Relaxed structures: P63/mmc YCuO2(11-22) on F-43m CdS(110)

1 cell of YCuO2(11-22) on 3 of CdS(110), with [1-100] along [001]; the film is strained by +4.7% and −3.8% in the plane and −1.0% along its normal. The learned potential PET-MAD placed the film on the substrate, for up to three pairs of terminations. DFT then relaxed up to 6 Å on each side of the interface, with the rest of the substrate held and the rest of the film rigid, and the same atoms of each slab alone.

The interface (33 Cd, 22 Cu, 44 O, 33 S and 22 Y atoms), relaxed in r2SCAN+rVV10:
154
Lattice="0 5.862 0 -12.4352 0 0 0 0 56" pbc="T T F"
S -10.355 1.59 7.608
S -6.21 1.59 7.608
S -2.065 1.59 7.608
Cd -12.429 0.443 8.256
Cd -8.283 0.443 8.256
Cd -4.138 0.443 8.256
Cd -10.358 2.965 9.705
Cd -6.213 2.965 9.705
Cd -2.067 2.965 9.705
S -12.43 4.418 9.874
S -8.285 4.418 9.874
S -4.14 4.418 9.874
S -10.359 1.511 11.845
S -6.214 1.511 11.845
S -2.069 1.511 11.845
Cd -12.432 0.048 11.939
Cd -8.287 0.048 11.939
Cd -4.142 0.048 11.939
Cd -10.363 2.931 13.949
Cd -6.218 2.931 13.949
Cd -2.072 2.931 13.949
S -8.29 4.396 13.949
S -4.145 4.396 13.949
S 0 4.396 13.949
Cd -8.29 0 16.022
Cd -4.145 0 16.022
Cd 0 0 16.022
S -10.363 1.466 16.022
S -6.218 1.466 16.022
S -2.072 1.466 16.022
Cd -10.363 2.931 18.095
Cd -6.218 2.931 18.095
Cd -2.072 2.931 18.095
S -8.29 4.396 18.095
S -4.145 4.396 18.095
S 0 4.396 18.095
Cd -8.29 0 20.167
Cd -4.145 0 20.167
Cd 0 0 20.167
S -10.363 1.466 20.167
S -6.218 1.466 20.167
S -2.072 1.466 20.167
Cd -10.363 2.931 22.24
Cd -6.218 2.931 22.24
Cd -2.072 2.931 22.24
S -8.29 4.396 22.24
S -4.145 4.396 22.24
S 0 4.396 22.24
Cd -12.433 0.015 24.277
Cd -4.167 0.074 24.258
S -10.356 1.486 24.342
S -6.262 1.491 24.329
S -2.062 1.476 24.297
Cd -8.295 5.845 24.298
S -4.129 4.322 26.21
Cd -2.009 2.915 26.394
Cd -10.507 3.004 26.375
S -8.325 4.343 26.388
S -0.044 4.541 26.403
Cd -6.182 2.921 26.461
Cd -8.391 0.41 27.951
Cd -3.809 5.668 28.236
S -6.109 1.212 28.335
Cd -0.182 0.369 28.398
S -10.409 1.673 28.578
S -2.26 1.76 28.58
O -0.369 4.686 29.871
Cu -2.125 4.783 30.313
O -3.948 5.016 30.464
Y -11.443 3.387 30.73
Y -5.214 0.961 30.941
O -12.385 1.659 31.368
O -6.133 2.811 31.543
Cu -1.74 1.72 31.605
Cu -7.893 2.669 31.803
O -3.518 1.812 32.01
O -9.696 2.581 32.044
Y -4.403 3.838 32.36
Y -10.913 0.773 32.648
O -11.603 4.537 32.705
O -5.485 5.775 32.859
Cu -0.982 4.634 33.126
Cu -7.258 5.763 33.282
O -2.722 4.748 33.69
O -9.046 5.738 33.653
Y -9.912 3.713 34.024
Y -3.769 0.859 34.071
O -4.741 2.847 34.471
O -11.013 1.792 34.565
Cu -6.517 2.813 34.918
Cu -0.342 1.804 35.013
O -2.118 1.768 35.368
O -8.304 2.801 35.352
Y -9.299 0.827 35.719
Y -3.083 3.755 35.717
O -10.357 4.705 36.056
O -4.142 5.714 36.054
Cu -12.137 4.722 36.55
Cu -5.921 5.725 36.549
O -1.482 4.727 37.045
O -7.699 5.74 37.046
Y -2.538 0.825 37.38
Y -8.754 3.758 37.382
O -9.812 1.774 37.719
O -3.596 2.783 37.717
Cu -11.591 1.791 38.213
Cu -5.375 2.794 38.212
O -0.936 1.796 38.708
O -7.154 2.809 38.709
Y -8.209 0.827 39.045
Y -1.992 3.755 39.043
O -9.266 4.705 39.382
O -3.051 5.714 39.38
Cu -11.046 4.722 39.876
Cu -4.83 5.725 39.876
O -0.391 4.727 40.371
O -6.608 5.74 40.373
Y -1.447 0.825 40.706
Y -7.663 3.758 40.709
O -8.721 1.774 41.045
O -2.506 2.783 41.043
Cu -10.5 1.791 41.539
Cu -4.284 2.794 41.539
O -12.28 1.796 42.034
O -6.063 2.809 42.036
Y -7.118 0.827 42.372
Y -0.901 3.755 42.369
O -8.175 4.705 42.709
O -1.96 5.714 42.706
Cu -3.727 5.694 43.117
Cu -9.955 4.726 43.151
O -11.717 4.719 43.637
O -5.491 5.68 43.614
Y -0.311 0.818 44.007
Y -6.604 3.752 44.073
O -7.494 1.742 44.427
O -1.296 2.8 44.383
Cu -9.285 1.696 44.831
Cu -3.062 2.766 44.886
O -11.051 1.741 45.306
O -4.878 2.838 45.312
Y -5.707 0.782 45.534
Y -12.038 3.749 45.74
O -6.846 4.777 46.113
O -0.64 5.74 46.067
Cu -8.665 4.836 46.368
Cu -2.409 0.091 46.501
O -10.413 4.861 46.794
O -4.184 5.838 46.783
Y -11.532 0.813 47.215
Y -4.859 3.91 47.27
O -0.15 2.642 47.557
Cu -1.946 2.668 47.872
O -3.627 2.825 48.412

The strained slab of P63/mmc YCuO2(11-22) alone (22 Cu, 44 O and 22 Y atoms), relaxed in r2SCAN+rVV10:
88
Lattice="0 5.862 0 -12.4352 0 0 0 0 32" pbc="T T F"
O -0.414 4.729 6.656
Cu -2.111 4.838 7.171
O -3.909 4.872 7.5
Y -4.975 0.821 7.822
Y -11.666 3.595 7.786
O -12.329 1.667 8.278
O -6.095 2.634 8.275
Cu -1.663 1.573 8.581
Cu -7.85 2.658 8.662
O -9.666 2.715 8.925
O -3.441 1.759 8.971
Y -4.457 3.756 9.299
Y -10.824 0.865 9.544
O -11.626 4.662 9.743
O -5.457 5.757 9.736
Cu -1.012 4.745 10.133
Cu -7.223 5.803 10.199
O -2.768 4.71 10.65
O -9.005 5.777 10.607
Y -3.77 0.824 11.027
Y -9.887 3.756 10.96
O -4.769 2.8 11.424
O -11.006 1.832 11.47
Cu -0.344 1.805 11.932
Cu -6.537 2.782 11.879
O -2.123 1.762 12.32
O -8.322 2.804 12.309
Y -9.326 0.825 12.671
Y -3.11 3.754 12.669
O -10.384 4.703 13.008
O -4.169 5.712 13.006
Cu -12.164 4.72 13.502
Cu -5.948 5.723 13.502
O -1.509 4.725 13.997
O -7.726 5.738 13.999
Y -2.565 0.823 14.332
Y -8.781 3.756 14.335
O -9.839 1.772 14.671
O -3.623 2.781 14.669
Cu -11.618 1.789 15.165
Cu -5.402 2.792 15.165
O -0.963 1.794 15.66
O -7.181 2.807 15.662
Y -8.236 0.825 15.998
Y -2.019 3.754 15.995
O -9.293 4.703 16.335
O -3.078 5.712 16.332
Cu -11.073 4.72 16.828
Cu -4.857 5.723 16.828
O -0.418 4.725 17.323
O -6.635 5.738 17.325
Y -1.474 0.823 17.658
Y -7.69 3.756 17.661
O -8.748 1.772 17.998
O -2.533 2.781 17.995
Cu -10.527 1.789 18.491
Cu -4.311 2.792 18.491
O -12.307 1.794 18.986
O -6.09 2.807 18.988
Y -7.144 0.825 19.324
Y -0.928 3.754 19.321
O -8.202 4.703 19.661
O -1.987 5.712 19.658
Cu -9.982 4.724 20.103
Cu -3.754 5.692 20.069
O -11.744 4.717 20.59
O -5.518 5.678 20.567
Y -0.339 0.816 20.959
Y -6.631 3.75 21.025
O -1.323 2.798 21.335
O -7.521 1.74 21.379
Cu -9.312 1.694 21.783
Cu -3.089 2.764 21.838
O -11.078 1.739 22.259
O -4.905 2.836 22.265
Y -5.734 0.78 22.486
Y -12.065 3.747 22.692
O -0.667 5.738 23.019
O -6.873 4.776 23.065
Cu -8.692 4.834 23.32
Cu -2.436 0.089 23.453
O -10.44 4.859 23.746
O -4.211 5.836 23.735
Y -11.559 0.811 24.167
Y -4.886 3.908 24.222
O -0.177 2.64 24.51
Cu -1.973 2.666 24.824
O -3.654 2.823 25.364
